Relaxed structures: I-42d ZnCN2(110) on P63mc CdS(11-20)

3 cells of ZnCN2(110) on 2 of CdS(11-20), with [1-1-1] along [0001]; the film is strained by +0.6% and −3.9% in the plane and +2.7% along its normal. The learned potential PET-MAD placed the film on the substrate, for up to three pairs of terminations. DFT then relaxed up to 6 Å on each side of the interface, with the rest of the substrate held and the rest of the film rigid, and the same atoms of each slab alone.

The interface (36 C, 36 Cd, 72 N, 36 S and 36 Zn atoms), relaxed in r2SCAN+rVV10:
216
Lattice="6.7608 0 0 0 14.3734 0 0 0 50.4" pbc="T T F"
S 0.743 2.268 7.162
S 4.123 4.918 7.166
S 0.743 9.455 7.162
S 4.123 12.104 7.166
Cd 3.047 2.802 7.78
Cd 6.428 4.382 7.78
Cd 3.047 9.989 7.78
Cd 6.428 11.569 7.78
Cd 6.753 1.165 9.283
Cd 3.371 6.02 9.287
Cd 6.753 8.352 9.283
Cd 3.371 13.207 9.287
S 4.187 1.238 9.383
S 0.806 5.948 9.383
S 4.187 8.425 9.383
S 0.806 13.135 9.383
S 0.809 2.373 11.404
S 4.19 4.813 11.406
S 0.809 9.56 11.404
S 4.19 11.999 11.406
Cd 3.357 2.417 11.476
Cd 6.738 4.767 11.476
Cd 3.357 9.604 11.476
Cd 6.738 11.954 11.476
Cd 0.003 1.198 13.502
S 4.223 1.198 13.502
S 0.842 5.989 13.502
Cd 3.383 5.989 13.502
Cd 0.003 8.384 13.502
S 4.223 8.384 13.502
S 0.842 13.176 13.502
Cd 3.383 13.176 13.502
S 0.842 2.396 15.577
Cd 3.383 2.396 15.577
Cd 0.003 4.791 15.577
S 4.223 4.791 15.577
S 0.842 9.582 15.577
Cd 3.383 9.582 15.577
Cd 0.003 11.978 15.577
S 4.223 11.978 15.577
Cd 0.003 1.198 17.651
S 4.223 1.198 17.651
S 0.842 5.989 17.651
Cd 3.383 5.989 17.651
Cd 0.003 8.384 17.651
S 4.223 8.384 17.651
S 0.842 13.176 17.651
Cd 3.383 13.176 17.651
Cd 6.713 4.683 19.644
S 0.897 9.701 19.62
Cd 3.331 2.392 19.7
S 4.18 4.768 19.696
Cd 3.433 9.628 19.69
S 0.793 2.295 19.801
S 4.257 12.033 19.762
Cd 0.045 12.09 19.797
Cd 0.1 8.362 21.587
S 0.77 5.949 21.653
S 4.317 8.341 21.683
S 4.175 1.264 21.818
Cd 3.303 5.972 21.775
Cd 3.449 13.252 21.838
S 0.906 13.206 21.936
Cd 6.704 1.217 21.984
Cd 3.351 9.876 23.396
Cd 3.114 2.555 23.7
Cd 6.36 5.017 23.66
S 1.035 9.174 23.748
Cd 0.196 11.512 23.686
S 0.61 2.688 23.941
S 3.888 4.894 23.909
S 4.482 12.041 23.854
N 3.551 1.498 25.749
N 6.2 5.989 25.768
N 0.885 11.455 25.892
C 4.363 2.273 26.232
Zn 0.328 2.623 26.247
C 6.736 6.968 26.241
Zn 4.657 12.275 26.239
C 1.847 12.084 26.293
N 5.036 10.346 26.547
N 0.643 0.727 26.703
N 5.191 3.069 26.662
N 2.802 12.73 26.699
Zn 4.849 5.004 26.819
N 0.556 7.92 26.762
Zn 0.202 9.843 26.787
Zn 2.57 0.286 26.929
N 2.947 5.631 27.001
C 6.527 14.319 27.021
C 4.253 9.607 27.118
C 2.151 4.714 27.186
N 1.392 3.795 27.449
Zn 2.305 7.414 27.398
N 5.658 13.535 27.394
N 3.501 8.869 27.727
N 0.508 9.988 28.834
N 2.861 0.421 28.918
N 5.269 5.158 28.852
C 0.699 11.124 29.245
C 3.063 1.546 29.341
C 5.36 6.275 29.325
Zn 5.833 13.276 29.394
Zn 1.439 3.614 29.482
N 0.825 12.282 29.611
N 3.196 2.697 29.726
N 2.028 7.414 29.675
Zn 3.757 8.457 29.681
N 5.419 7.408 29.787
N 4.225 12.24 29.792
N 6.589 2.631 29.888
Zn 4.865 3.641 30.024
Zn 0.28 8.471 30.031
Zn 2.478 13.228 30.023
C 1.899 6.295 30.184
C 6.429 1.486 30.271
C 4.16 11.126 30.27
N 6.194 0.359 30.686
N 1.719 5.202 30.678
N 4.043 10.016 30.772
N 4.74 3.867 32.032
N 0.233 8.658 32.032
N 2.487 13.449 32.032
C 5.491 4.711 32.486
C 0.984 9.502 32.486
C 3.237 14.293 32.486
Zn 5.956 0.254 32.699
Zn 1.448 5.045 32.699
Zn 3.702 9.836 32.699
N 4.019 0.739 32.929
N 6.273 5.53 32.929
N 1.766 10.321 32.929
N 1.766 3.132 32.963
N 4.02 7.923 32.963
N 6.273 12.714 32.963
Zn 3.703 2.651 33.191
Zn 5.956 7.442 33.191
Zn 1.449 12.234 33.191
C 0.982 2.313 33.403
C 3.235 7.104 33.403
C 5.489 11.895 33.403
N 0.229 1.472 33.858
N 2.482 6.263 33.858
N 4.736 11.054 33.858
N 4.098 2.763 35.174
N 6.351 7.554 35.174
N 1.844 12.345 35.174
C 4.156 3.889 35.642
C 6.409 8.68 35.642
C 1.902 13.471 35.642
Zn 0.222 1.245 35.858
Zn 2.475 6.036 35.858
Zn 4.729 10.827 35.858
N 1.931 0.23 36.095
N 5.311 0.229 36.108
N 0.804 5.02 36.108
N 4.184 5.021 36.095
N 3.057 9.811 36.108
N 6.438 9.812 36.095
Zn 3.603 1.246 36.345
Zn 5.856 6.038 36.345
Zn 1.349 10.829 36.345
C 0.772 3.887 36.559
C 3.025 8.678 36.559
C 5.279 13.469 36.559
N 0.709 2.76 37.031
N 2.963 7.551 37.031
N 5.217 12.342 37.031
N 3.559 1.545 38.333
N 5.813 6.336 38.333
N 1.306 11.127 38.333
C 4.362 2.349 38.772
C 6.615 7.14 38.772
C 2.108 11.932 38.772
Zn 0.35 2.626 39.004
Zn 2.603 7.418 39.004
Zn 4.857 12.209 39.004
N 5.185 3.149 39.187
N 0.678 7.94 39.187
N 2.932 12.731 39.187
N 0.624 0.713 39.312
N 2.878 5.505 39.312
N 5.132 10.296 39.312
Zn 2.549 0.275 39.42
Zn 4.803 5.066 39.42
Zn 0.296 9.857 39.42
C 2.096 4.673 39.742
C 4.349 9.464 39.742
C 6.603 14.255 39.742
N 1.346 3.825 40.196
N 3.599 8.616 40.196
N 5.853 13.407 40.196
N 2.945 0.396 41.38
N 5.199 5.187 41.38
N 0.691 9.978 41.38
C 3.169 1.482 41.878
C 5.422 6.274 41.878
C 0.915 11.065 41.878
Zn 1.551 3.618 42.249
Zn 3.805 8.409 42.249
Zn 6.059 13.2 42.249
N 3.323 2.606 42.325
Zn 5.01 3.501 42.268
N 5.577 7.397 42.325
Zn 0.503 8.292 42.268
N 1.07 12.188 42.325
Zn 2.757 13.083 42.268
N 6.665 2.737 42.755
N 2.157 7.528 42.755
N 4.411 12.319 42.755
C 6.604 1.512 43.002
C 2.097 6.303 43.002
C 4.35 11.094 43.002
N 6.548 0.353 43.26
N 2.041 5.145 43.26
N 4.295 9.936 43.26

The strained slab of I-42d ZnCN2(110) alone (36 C, 72 N and 36 Zn atoms), relaxed in r2SCAN+rVV10:
144
Lattice="6.7608 0 0 0 14.3734 0 0 0 30.72" pbc="T T F"
N 3.387 1.784 6.631
N 5.641 6.575 6.631
N 1.134 11.366 6.631
C 4.282 2.536 6.851
C 6.536 7.327 6.851
C 2.028 12.118 6.851
N 5.207 3.362 7.037
N 0.7 8.153 7.037
N 2.953 12.944 7.037
N 0.582 0.892 7.477
Zn 0.156 2.76 7.528
N 2.836 5.683 7.477
Zn 2.409 7.551 7.528
N 5.089 10.474 7.477
Zn 4.663 12.342 7.528
Zn 2.528 0.377 7.56
Zn 4.781 5.168 7.56
Zn 0.274 9.959 7.56
C 6.557 0.065 7.909
C 2.05 4.856 7.909
C 4.303 9.648 7.909
N 1.307 4.019 8.395
N 3.561 8.81 8.395
N 5.814 13.601 8.395
N 2.792 0.359 9.621
N 5.045 5.15 9.621
N 0.538 9.941 9.621
C 3.01 1.468 10.081
C 5.264 6.259 10.081
C 0.756 11.05 10.081
Zn 1.474 3.65 10.364
Zn 3.727 8.441 10.364
Zn 5.981 13.232 10.364
N 3.164 2.603 10.511
N 5.417 7.394 10.511
N 0.91 12.185 10.511
N 6.556 2.648 10.582
N 2.049 7.439 10.582
N 4.302 12.23 10.582
Zn 4.794 3.623 10.812
Zn 0.287 8.414 10.812
Zn 2.54 13.205 10.812
C 6.446 1.522 11.045
C 1.939 6.314 11.045
C 4.192 11.105 11.045
N 6.278 0.411 11.522
N 1.771 5.202 11.522
N 4.025 9.993 11.522
N 4.734 3.874 12.819
N 0.227 8.665 12.819
N 2.481 13.456 12.819
C 5.485 4.718 13.274
C 0.978 9.509 13.274
C 3.231 14.3 13.274
Zn 5.95 0.261 13.486
Zn 1.442 5.052 13.486
Zn 3.696 9.843 13.486
N 4.013 0.746 13.716
N 1.76 3.139 13.75
N 6.267 5.537 13.716
N 4.014 7.93 13.75
N 1.76 10.328 13.716
N 6.267 12.721 13.75
Zn 3.697 2.658 13.978
Zn 5.95 7.449 13.978
Zn 1.443 12.24 13.978
C 0.976 2.32 14.19
C 3.229 7.111 14.19
C 5.483 11.902 14.19
N 0.223 1.478 14.645
N 2.477 6.269 14.645
N 4.73 11.06 14.645
N 4.092 2.769 15.961
N 6.345 7.56 15.961
N 1.838 12.351 15.961
C 4.15 3.896 16.429
C 6.403 8.687 16.429
C 1.896 13.478 16.429
Zn 0.216 1.251 16.645
Zn 2.469 6.042 16.645
Zn 4.723 10.834 16.645
N 1.925 0.236 16.882
N 5.305 0.235 16.895
N 0.798 5.026 16.895
N 4.178 5.027 16.882
N 3.051 9.818 16.895
N 6.432 9.818 16.882
Zn 3.597 1.253 17.132
Zn 5.85 6.044 17.132
Zn 1.343 10.835 17.132
C 0.765 3.893 17.346
C 3.019 8.685 17.346
C 5.273 13.476 17.346
N 0.703 2.767 17.818
N 2.957 7.558 17.818
N 5.211 12.349 17.818
N 3.553 1.552 19.12
N 5.807 6.343 19.12
N 1.3 11.134 19.12
C 4.356 2.356 19.559
C 6.61 7.147 19.559
C 2.102 11.938 19.559
Zn 0.344 2.633 19.791
Zn 2.597 7.424 19.791
Zn 4.851 12.215 19.791
N 5.179 3.156 19.974
N 0.672 7.947 19.974
N 2.926 12.738 19.974
N 0.618 0.72 20.099
N 2.872 5.511 20.099
N 5.125 10.302 20.099
Zn 2.543 0.281 20.207
Zn 4.797 5.073 20.207
Zn 0.29 9.864 20.207
C 2.09 4.679 20.529
C 4.343 9.47 20.529
C 6.597 14.262 20.529
N 1.34 3.831 20.983
N 3.593 8.623 20.983
N 5.847 13.414 20.983
N 2.939 0.403 22.167
N 5.192 5.194 22.167
N 0.685 9.985 22.167
C 3.163 1.489 22.665
C 5.416 6.28 22.665
C 0.909 11.071 22.665
Zn 1.545 3.625 23.036
Zn 3.799 8.416 23.036
Zn 6.053 13.207 23.036
N 3.317 2.612 23.112
Zn 5.004 3.508 23.055
N 5.571 7.403 23.112
Zn 0.497 8.299 23.055
N 1.064 12.194 23.112
Zn 2.751 13.09 23.055
N 6.659 2.744 23.542
N 2.151 7.535 23.542
N 4.405 12.326 23.542
C 6.598 1.518 23.789
C 2.091 6.309 23.789
C 4.344 11.101 23.789
N 6.543 0.36 24.047
N 2.035 5.151 24.047
N 4.289 9.942 24.047
